Relaxed surfaces of GaAs (F-43m)

Miller indices refer to the conventional cell with roughly a = 5.7 Å. A slab's termination, or an adsorbate's site, needn't be the most stable one. Unless it was free, the lattice is the bulk crystal's, which may come from another functional.

A (110) slab with CO added as an adsorbate (As10CGa10O), relaxed in r2SCAN with the first 12 atoms held:
22
Lattice="4.0068 5.6665 0 -4.0068 5.6665 0 0 0 21.9536" pbc="T T F"
As -2.003 7.147 5.494
As 2.003 7.147 5.494
Ga 0 0.297 6.162
Ga 0 5.963 6.162
As 0 4.121 7.727
Ga -2.003 8.362 7.652
Ga 2.003 8.362 7.652
As 0 9.787 7.727
Ga 0 5.561 9.727
As -2.003 6.999 9.727
As 2.003 6.999 9.727
Ga 0 11.228 9.727
As 0.001 4.128 11.707
As 0.001 9.786 11.736
Ga -2.009 8.362 11.799
Ga 2.01 8.362 11.798
Ga -0.002 0.296 13.302
Ga -0.003 5.85 13.416
As -2.012 7.157 13.957
As 2.009 7.156 13.955
C -0.002 4.671 15.251
O -0.002 4.308 16.318
